Relaxed point defects in La4PtSe3 (Cmmm)

Each is one defect in a periodic cell, named by the atoms that it adds and removes. Nearby atoms may have rearranged, and its site needn't be the most stable one. Unless it was free, the lattice is the bulk crystal's, which may come from another functional.

One Pt vacancy (La24Pt5Se18), relaxed in r2SCAN+rVV10:
47
Lattice="-4.3311 6.1803 8.4445 -4.3311 -6.1803 8.4445 17.3244 0 -8.4445" pbc="T T T"
Pt 12.993 0 -6.331
La 10.968 0 -4.226
La 15.011 0 -4.221
La 12.993 -3.104 -2.111
Pt 4.336 0 -2.08
Se 8.671 0 -2.119
Pt 12.993 0 -2.111
La 12.993 3.104 -2.111
La 2.255 0 -0.061
La 6.405 0 -0.066
Se 6.491 -3.078 0.006
Se 10.827 -3.09 0.003
La 10.976 0 -0.001
Se 6.491 3.078 0.006
Se 10.827 3.09 0.003
La 4.331 -3.125 2.111
La 8.652 -3.079 2.111
Se 0.032 0 2.112
Se 8.63 0 2.11
La 4.331 3.125 2.111
La 8.652 3.079 2.111
Se 2.171 -3.078 4.216
Se 6.492 -3.079 4.217
Se 2.171 3.078 4.216
Se 6.492 3.079 4.217
La 2.257 0 4.289
La 6.408 0 4.283
La 0.001 -3.095 6.336
La 4.33 -3.085 6.33
Se -0.009 0 6.342
Pt 4.326 0 6.302
Se 8.662 0 6.333
La 0.001 3.095 6.336
La 4.33 3.085 6.33
La -2.305 0 8.448
Se -2.16 -3.101 8.45
La 2.308 0 8.457
La 6.341 0 8.453
Se -2.16 3.101 8.45
La -4.321 -3.102 10.555
Pt -4.331 0 10.553
Se 0 0 10.556
La -4.321 3.102 10.555
Se -6.496 -3.09 12.664
La -6.341 0 12.659
La -2.308 0 12.654
Se -6.496 3.09 12.664
